Relaxed structures: I4/mmm TiAl3(001) on C2/c SrGa4O7(110)

6 cells of TiAl3(001) on 2 of SrGa4O7(110), with [1-20] along [1-12]; the film is strained by +4.2% and −0.4% in the plane and −0.6% along its normal. The learned potential PET-MAD placed the film on the substrate, for up to three pairs of terminations. DFT then relaxed up to 6 Å on each side of the interface, with the rest of the substrate held and the rest of the film rigid, and the same atoms of each slab alone.

The interface (54 Al, 48 Ga, 84 O, 12 Sr and 18 Ti atoms), relaxed in r2SCAN+rVV10:
216
Lattice="3.883 7.9492 0 -7.5277 7.9492 0 0 0 48" pbc="T T F"
O -2.511 6.52 7.107
O -4.333 14.469 7.107
Ga -1.036 5.745 7.665
O -4.999 10.169 7.665
O 0.706 10.169 7.665
Ga -2.858 13.694 7.665
O -5.452 6.934 7.895
O 0.254 6.934 7.895
Sr -6.963 9.009 7.951
Sr -1.258 9.009 7.951
O -0.949 4.141 8.459
Ga -3.759 6.577 8.471
Ga 1.947 6.577 8.471
O -2.772 12.09 8.459
Ga -2.69 3.324 8.921
Ga -4.512 11.273 8.921
O -3.82 4.855 9.262
O 1.885 4.855 9.262
O -2.966 7.88 9.467
O 2.74 7.881 9.467
Ga 0.276 4.125 9.92
Ga -1.546 12.074 9.92
O 0.599 2.354 10.102
O -1.223 10.303 10.102
O -2.234 2.747 10.616
O -4.056 10.697 10.616
Ga -3.645 8.927 10.767
Ga 2.06 8.927 10.767
O -0.406 5.146 11.225
O -2.228 13.095 11.225
O -5.3 8.169 11.29
O 0.405 8.169 11.29
Ga -6.495 9.543 11.7
Ga -0.789 9.543 11.7
O -0.633 0.902 12.229
Ga -5.402 6.524 12.16
Ga 0.303 6.524 12.16
O -2.455 8.851 12.229
Sr -2.218 4.218 12.679
Sr -4.041 12.167 12.679
O -3.742 6.194 12.858
O 1.963 6.194 12.858
O -5.849 10.521 13.062
O -0.144 10.521 13.062
Ga -2.55 7.468 13.487
Ga 3.155 7.468 13.487
O -0.89 6.7 13.57
O -2.712 14.649 13.57
O -0.694 3.738 14.605
O -2.517 11.688 14.605
Ga 0.966 2.971 14.687
Ga -0.857 10.92 14.687
O -3.262 7.866 15.112
O 2.443 7.866 15.112
O -3.547 4.244 15.316
O -5.369 12.193 15.316
Sr -5.071 6.221 15.496
Sr 0.634 6.221 15.496
O -6.657 9.537 15.946
O -0.951 9.537 15.946
Ga -1.887 3.914 16.014
Ga -3.709 11.864 16.014
Ga -0.794 0.877 16.491
Ga -2.617 8.827 16.491
O -1.982 2.271 16.907
O -1.174 5.318 16.924
O -3.804 10.22 16.907
O -2.997 13.268 16.924
Ga -5.469 9.472 17.399
Ga 0.236 9.472 17.399
O -5.071 7.697 17.572
O 0.634 7.697 17.572
O -2.218 8.081 18.111
O 3.487 8.081 18.111
Ga -1.82 6.306 18.284
Ga -3.642 14.255 18.284
O -3.485 5.557 18.776
O 2.22 5.557 18.776
O -6.115 10.46 18.759
O -0.41 10.46 18.759
Ga -4.673 6.951 19.192
Ga 1.033 6.951 19.192
Ga -3.58 3.914 19.669
O -0.633 6.241 19.737
Ga -5.402 11.864 19.669
O -2.455 14.19 19.737
Sr -0.396 1.608 20.188
Sr -2.218 9.557 20.188
O -1.92 3.584 20.367
O -3.742 11.534 20.367
O -4.027 7.912 20.571
O 1.678 7.912 20.571
Ga -0.727 4.858 20.996
Ga -2.55 12.807 20.996
O 0.933 4.09 21.078
O -0.89 12.04 21.078
O -6.4 9.078 22.113
O -0.694 9.078 22.113
Ga -4.74 8.31 22.196
Ga 0.966 8.31 22.196
O -1.44 5.257 22.621
O -3.262 13.206 22.621
O -3.547 9.584 22.825
O 2.158 9.584 22.825
Sr -3.249 3.611 23.004
Sr -5.071 11.56 23.004
Ga -0.074 1.293 23.513
O 0.902 6.947 23.473
Ga -1.89 9.256 23.498
O -4.863 7.026 23.573
Ga -0.763 6.219 23.959
Ga -2.672 14.179 24.02
O 0.606 2.764 24.31
O -1.308 10.768 24.291
O -1.918 7.637 24.446
O 3.688 7.637 24.482
Ga -3.613 6.878 24.954
Ga 1.995 6.906 25.016
O -3.109 5.146 25.151
O -4.969 13.117 25.16
O -0.287 5.472 25.548
O -2.135 13.451 25.611
Ga -0.045 3.671 25.714
Ga -1.826 11.657 25.75
O -1.678 2.912 26.2
O 1.191 7.958 26.281
O -3.451 10.959 26.494
O -3.795 7.719 26.554
Ga -2.784 4.32 26.771
Ga -4.776 12.295 26.785
O -0.484 11.322 26.983
O 1.186 3.385 27.052
Sr -0.967 7.207 27.204
Ga 1.972 9.31 27.221
Ga -3.554 9.321 27.421
Sr -6.2 6.945 27.606
O -0.263 0.853 27.819
O -1.834 5.08 28.157
O -4.533 13.374 28.223
O -1.914 9.314 28.307
O -5.07 9.195 28.436
Ga 0.803 2.243 28.477
Ga -1.401 11.397 28.652
O 1.337 9.84 28.905
Ti -1.547 5.162 30.034
Ti -4.928 13.26 30.037
Ti 2.642 9.041 30.244
Ti -1.564 9.032 30.256
Al 0.637 10.885 30.299
Ti -5.115 9.124 30.428
Al -3.397 7.042 30.532
Al 0.458 7.084 30.496
Ti -1.285 12.944 30.561
Al 0.549 3.286 30.691
Al -3.274 11.122 30.745
Al -3.026 15.048 30.748
Al 0.557 9.08 32.438
Al -1.448 3.109 32.459
Al -3.283 5.082 32.527
Al 0.503 5.18 32.531
Al -1.41 7.116 32.513
Al 2.434 7.143 32.503
Al 0.489 1.192 32.554
Al -5.1 7.096 32.644
Al -3.252 9.082 32.573
Al -5.146 11.086 32.624
Al -1.282 11.067 32.559
Al -3.183 13.077 32.593
Ti 0.485 3.156 34.613
Al -1.393 5.128 34.624
Ti 0.538 7.114 34.597
Al -1.333 9.102 34.63
Al 2.46 9.099 34.634
Ti -3.223 11.095 34.643
Ti 0.593 11.07 34.611
Ti -3.194 15.062 34.633
Al 2.416 5.138 34.653
Ti -3.245 7.115 34.651
Al -5.148 9.105 34.675
Al -1.285 13.067 34.677
Al 0.479 1.153 36.749
Al -1.401 3.139 36.729
Al -3.285 5.128 36.749
Al 0.519 5.128 36.749
Al -5.164 7.113 36.729
Al -1.361 7.113 36.729
Al 2.443 7.113 36.729
Al -3.245 9.102 36.749
Al 0.559 9.102 36.749
Al -5.125 11.088 36.729
Al -1.321 11.088 36.729
Al -3.205 13.077 36.749
Al 0.5 3.139 38.805
Al -3.264 7.114 38.805
Al 0.539 7.114 38.805
Al -3.225 11.089 38.805
Al 0.579 11.089 38.805
Al -3.185 15.063 38.805
Ti -1.381 5.125 38.878
Ti 2.422 5.125 38.878
Ti -5.145 9.099 38.878
Ti -1.342 9.099 38.878
Ti 2.462 9.099 38.878
Ti -1.302 13.074 38.878
Al 0.478 1.154 40.887
Al -1.401 3.139 40.885
Al -3.285 5.129 40.887
Al 0.518 5.129 40.887
Al -5.165 7.114 40.885
Al -1.361 7.114 40.885
Al 2.442 7.114 40.885
Al -3.246 9.103 40.887
Al 0.558 9.103 40.887
Al -5.125 11.088 40.885
Al -1.322 11.089 40.885
Al -3.206 13.078 40.887

The strained slab of I4/mmm TiAl3(001) alone (54 Al and 18 Ti atoms), relaxed in r2SCAN+rVV10:
72
Lattice="3.883 7.9492 0 -7.5277 7.9492 0 0 0 24" pbc="T T F"
Al 0.498 3.15 6.747
Al -3.265 7.125 6.748
Al 0.539 7.125 6.748
Al -3.225 11.099 6.748
Al 0.581 11.099 6.747
Al -3.184 15.073 6.748
Ti -1.382 5.138 6.818
Ti 2.42 5.137 6.818
Ti -5.148 9.112 6.818
Ti -1.343 9.111 6.818
Ti 2.46 9.109 6.818
Ti -1.303 13.085 6.818
Al 0.479 1.162 8.892
Al -1.403 3.15 8.889
Al -3.285 5.137 8.891
Al 0.519 5.137 8.892
Al -5.167 7.124 8.889
Al -1.363 7.124 8.89
Al 2.44 7.124 8.89
Al -3.245 9.111 8.892
Al 0.559 9.112 8.892
Al -5.127 11.099 8.889
Al -1.323 11.099 8.889
Al -3.205 13.086 8.892
Ti 0.499 3.15 11.039
Al -1.383 5.137 10.984
Al 2.421 5.137 10.984
Ti -3.265 7.125 11.039
Ti 0.538 7.125 11.039
Al -5.147 9.112 10.984
Al -1.343 9.112 10.984
Al 2.46 9.112 10.985
Ti -3.225 11.099 11.039
Ti 0.579 11.099 11.039
Al -1.303 13.086 10.984
Ti -3.185 15.073 11.039
Al 0.478 1.164 13.137
Al -1.402 3.15 13.116
Al -3.286 5.139 13.137
Al 0.518 5.139 13.137
Al -5.165 7.124 13.116
Al -1.362 7.124 13.116
Al 2.442 7.124 13.116
Al -3.246 9.113 13.137
Al 0.558 9.113 13.137
Al -5.126 11.099 13.116
Al -1.322 11.099 13.116
Al -3.206 13.088 13.137
Al 0.499 3.151 15.192
Al -3.265 7.125 15.192
Al 0.538 7.125 15.192
Al -3.226 11.1 15.192
Al 0.578 11.1 15.192
Al -3.186 15.074 15.192
Ti -1.382 5.136 15.265
Ti 2.421 5.136 15.265
Ti -5.146 9.11 15.265
Ti -1.343 9.11 15.265
Ti 2.461 9.11 15.265
Ti -1.303 13.085 15.265
Al 0.477 1.166 17.275
Al -1.402 3.151 17.273
Al -3.287 5.14 17.275
Al 0.517 5.14 17.275
Al -5.166 7.125 17.273
Al -1.362 7.125 17.273
Al 2.441 7.125 17.273
Al -3.247 9.115 17.275
Al 0.557 9.115 17.275
Al -5.126 11.1 17.273
Al -1.323 11.1 17.273
Al -3.207 13.089 17.275

The interface (54 Al, 48 Ga, 84 O, 12 Sr and 18 Ti atoms), relaxed in r2SCAN+rVV10:
216
Lattice="3.883 7.9492 0 -7.5277 7.9492 0 0 0 48" pbc="T T F"
O -2.511 6.52 7.044
O -4.333 14.469 7.044
Ga -1.036 5.745 7.601
O -4.999 10.169 7.602
O 0.706 10.169 7.602
Ga -2.858 13.694 7.601
O -5.452 6.934 7.832
O 0.254 6.934 7.832
Sr -6.963 9.009 7.888
Sr -1.258 9.009 7.888
O -0.949 4.141 8.396
Ga -3.759 6.577 8.408
Ga 1.947 6.577 8.408
O -2.772 12.09 8.396
Ga -2.69 3.324 8.858
Ga -4.512 11.273 8.858
O -3.82 4.855 9.199
O 1.885 4.855 9.199
O -2.966 7.88 9.404
O 2.74 7.881 9.404
Ga 0.276 4.125 9.857
Ga -1.546 12.074 9.857
O 0.599 2.354 10.039
O -1.223 10.303 10.039
O -2.234 2.747 10.553
O -4.056 10.697 10.553
Ga -3.645 8.927 10.704
Ga 2.06 8.927 10.704
O -0.406 5.146 11.162
O -5.3 8.169 11.227
O 0.405 8.169 11.227
O -2.228 13.095 11.162
Ga -6.495 9.543 11.637
Ga -0.789 9.543 11.637
Ga -5.402 6.524 12.097
Ga 0.303 6.524 12.097
O -0.633 0.902 12.166
O -2.455 8.851 12.166
Sr -2.218 4.218 12.616
Sr -4.041 12.167 12.616
O -3.742 6.194 12.796
O 1.963 6.194 12.796
O -5.849 10.521 12.999
O -0.144 10.521 12.999
Ga -2.55 7.468 13.424
Ga 3.155 7.468 13.424
O -0.89 6.7 13.507
O -2.712 14.649 13.507
O -0.694 3.738 14.542
O -2.517 11.688 14.542
Ga 0.966 2.971 14.624
Ga -0.857 10.92 14.624
O -3.262 7.866 15.049
O 2.443 7.866 15.049
O -3.547 4.244 15.253
O -5.369 12.193 15.253
Sr -5.071 6.221 15.433
Sr 0.634 6.221 15.433
O -6.657 9.537 15.883
O -0.951 9.537 15.883
Ga -1.887 3.914 15.951
Ga -3.709 11.864 15.951
Ga -0.794 0.877 16.429
Ga -2.617 8.827 16.429
O -1.982 2.271 16.845
O -3.804 10.22 16.845
O -1.174 5.318 16.861
O -2.997 13.268 16.861
Ga -5.469 9.472 17.336
Ga 0.236 9.472 17.336
O -5.071 7.697 17.509
O 0.634 7.697 17.509
O -2.218 8.081 18.048
O 3.487 8.081 18.048
Ga -1.82 6.306 18.221
Ga -3.642 14.255 18.221
O -3.485 5.557 18.713
O 2.22 5.557 18.713
O -6.115 10.46 18.696
O -0.41 10.46 18.696
Ga -4.673 6.951 19.129
Ga 1.033 6.951 19.129
Ga -3.58 3.914 19.606
Ga -5.402 11.864 19.606
O -0.633 6.241 19.674
O -2.455 14.19 19.674
Sr -0.396 1.608 20.125
Sr -2.218 9.557 20.125
O -1.92 3.584 20.304
O -3.742 11.534 20.304
O -4.027 7.912 20.508
O 1.678 7.912 20.508
Ga -0.727 4.858 20.933
Ga -2.55 12.807 20.933
O 0.933 4.09 21.015
O -0.89 12.04 21.015
Ga -4.74 8.31 22.133
Ga 0.966 8.31 22.133
O -6.4 9.078 22.05
O -0.694 9.078 22.05
O -1.44 5.257 22.558
O -3.262 13.206 22.558
O -3.547 9.584 22.762
O 2.158 9.584 22.762
Sr -3.249 3.611 22.941
Sr -5.071 11.56 22.941
O -4.808 6.869 23.319
Ga -0.07 1.314 23.442
O 0.903 6.992 23.469
Ga -1.886 9.243 23.454
Ga -0.757 6.206 23.919
Ga -2.606 14.18 23.904
O 0.491 2.833 24.238
O -1.947 7.597 24.344
O -1.168 10.653 24.33
O -3.751 15.601 24.409
Ga -3.62 6.816 24.775
Ga 2.087 6.947 24.936
O -3.125 5.096 25.083
O 2.493 5.182 25.112
O -0.313 5.49 25.541
O -2.2 13.37 25.469
Ga -0.056 3.697 25.712
Ga -1.849 11.587 25.698
O -4.362 7.854 26.029
O -3.52 10.835 26.155
O 1.531 7.999 26.325
O -1.639 3.106 26.524
Ga -4.678 12.217 26.656
Ga -2.908 4.521 26.826
O 1.274 3.285 26.933
Ga -3.574 9.154 27.029
O -0.698 11.716 27.144
Sr -6.254 6.905 27.393
Sr -0.532 7.076 27.35
O -1.798 9.084 27.439
Ga 2.066 9.396 27.369
O -2.482 5.767 28.107
O -4.052 13.012 28.152
O -0.288 0.923 28.328
O -4.865 8.921 28.38
Ga 1.126 2.306 28.498
Ga -1.073 10.46 28.509
O 0.826 9.907 28.657
Al -2.664 6.148 29.898
Al -4.259 12.695 29.923
Al 3.344 8.397 30.227
Al -4.481 8.495 30.167
Al 1.279 6.546 30.427
Al 1.311 10.398 30.372
Al -0.501 4.493 30.471
Al -2.681 10.52 30.545
Al -0.757 12.406 30.506
Al -0.702 8.278 30.564
Al -2.351 14.449 30.602
Al -6.05 10.687 30.761
Ti -2.562 4.483 32.277
Ti -2.591 8.452 32.335
Ti -6.26 8.511 32.402
Ti 1.33 8.503 32.358
Al -0.632 2.549 32.457
Ti 1.306 4.61 32.493
Al -4.42 6.461 32.53
Al -0.647 6.476 32.531
Al -0.63 10.443 32.47
Ti -2.506 12.477 32.471
Al -4.325 14.489 32.46
Al -4.362 10.503 32.731
Al -0.657 4.527 34.547
Al -2.524 6.509 34.546
Al 1.276 6.538 34.546
Al -0.613 8.506 34.533
Al 3.211 8.511 34.526
Al 1.314 10.48 34.52
Al -0.553 12.464 34.541
Al 1.209 2.549 34.581
Al -4.402 8.48 34.558
Al -2.445 10.496 34.594
Al -4.36 12.521 34.579
Al -2.439 14.475 34.56
Ti -0.66 2.546 36.633
Ti -4.424 6.52 36.633
Ti -0.621 6.52 36.633
Ti 3.183 6.52 36.633
Ti -4.385 10.495 36.633
Ti -0.581 10.495 36.633
Al -2.543 4.534 36.698
Al 1.261 4.534 36.698
Al -6.307 8.508 36.698
Al -2.503 8.508 36.698
Al 1.3 8.508 36.698
Al -2.464 12.483 36.698
Al 1.238 2.546 38.822
Al -0.642 4.535 38.836
Al -2.525 6.52 38.822
Al 1.278 6.52 38.822
Al -4.406 8.509 38.836
Al -0.602 8.509 38.836
Al 3.202 8.509 38.836
Al -2.486 10.495 38.822
Al 1.318 10.495 38.822
Al -4.366 12.484 38.836
Al -0.562 12.484 38.836
Al -2.446 14.469 38.822
Ti -2.543 4.529 40.859
Ti 1.26 4.529 40.859
Ti -6.307 8.504 40.859
Ti -2.504 8.504 40.859
Ti 1.3 8.504 40.859
Ti -2.464 12.478 40.859
Al -0.661 2.541 40.967
Al -4.425 6.516 40.967
Al -0.621 6.516 40.967
Al 3.182 6.516 40.967
Al -4.385 10.491 40.967
Al -0.582 10.491 40.967

The strained slab of I4/mmm TiAl3(001) alone (54 Al and 18 Ti atoms), relaxed in r2SCAN+rVV10:
72
Lattice="3.883 7.9492 0 -7.5277 7.9492 0 0 0 24" pbc="T T F"
Al -0.637 4.509 6.746
Al -2.519 6.496 6.742
Al 1.285 6.496 6.742
Al -4.401 8.484 6.746
Al -0.597 8.484 6.746
Al 3.206 8.484 6.746
Al -6.283 10.471 6.742
Al -2.479 10.471 6.742
Al 1.325 10.471 6.742
Al -4.361 12.458 6.746
Al -0.558 12.459 6.746
Al -2.439 14.446 6.742
Ti -2.539 4.51 8.705
Ti 1.264 4.51 8.705
Ti -6.303 8.485 8.705
Ti -2.5 8.485 8.705
Ti 1.304 8.485 8.705
Ti -2.46 12.459 8.705
Al -0.657 2.523 8.83
Al -4.421 6.497 8.83
Al -0.618 6.497 8.83
Al -4.381 10.472 8.83
Al -0.578 10.472 8.83
Al -4.342 14.446 8.83
Al -0.638 4.511 10.855
Al -2.521 6.498 10.864
Al 1.283 6.498 10.864
Al -4.402 8.486 10.855
Al -0.598 8.486 10.855
Al 3.205 8.486 10.855
Al -6.285 10.472 10.864
Al -2.481 10.472 10.864
Al 1.322 10.472 10.864
Al -4.362 12.46 10.855
Al -0.559 12.46 10.855
Al -2.441 14.447 10.864
Ti -0.659 2.524 12.945
Ti -4.423 6.499 12.945
Ti -0.62 6.499 12.945
Ti -4.383 10.473 12.945
Ti -0.58 10.474 12.945
Ti -4.344 14.448 12.945
Al -2.542 4.512 13.009
Al 1.262 4.512 13.009
Al -6.306 8.487 13.009
Al -2.502 8.487 13.009
Al 1.301 8.487 13.009
Al -2.462 12.462 13.009
Al -0.64 4.513 15.148
Al -2.524 6.499 15.133
Al 1.279 6.499 15.133
Al -4.404 8.488 15.148
Al -0.601 8.488 15.148
Al 3.203 8.488 15.148
Al -6.288 10.473 15.133
Al -2.485 10.473 15.133
Al 1.319 10.473 15.133
Al -4.365 12.462 15.148
Al -0.561 12.462 15.148
Al -2.445 14.448 15.133
Ti -2.542 4.507 17.171
Ti 1.261 4.507 17.171
Ti -6.306 8.482 17.171
Ti -2.503 8.482 17.171
Ti 1.301 8.482 17.171
Ti -2.463 12.457 17.171
Al -0.66 2.52 17.279
Al -4.424 6.494 17.279
Al -0.62 6.494 17.279
Al -4.384 10.469 17.279
Al -0.581 10.469 17.279
Al -4.345 14.444 17.279
